Relaxed structures from a DFT study of gaseous TeF3; name: tellurium trifluoride

They can include metastable forms and fragments. An ion may have rearranged or come apart. Learned potentials proposed many of the starting structures.

The neutral form of TeF3 (3 F and 1 Te atoms, doublet), relaxed in ωB97X-D3(BJ):
4
pbc="F F F"
Te 0.547 -0.072 -0.142
F 0.876 1.081 1.383
F -1.24 0.228 0.271
F -0.182 -1.236 -1.512

The cation of TeF3 (3 F and 1 Te atoms, charge +1, singlet), relaxed in ωB97X-D3(BJ):
4
pbc="F F F"
Te 0.673 -0.037 -0.218
F 0.258 0.236 1.525
F -0.459 1.224 -0.86
F -0.471 -1.423 -0.447

The anion of TeF3 (3 F and 1 Te atoms, charge -1, singlet), relaxed in ωB97X-D3(BJ):
4
pbc="F F F"
Te 0.49 0.136 -0.287
F 0.849 1.35 1.321
F -1.127 -0.311 0.659
F -0.212 -1.174 -1.694
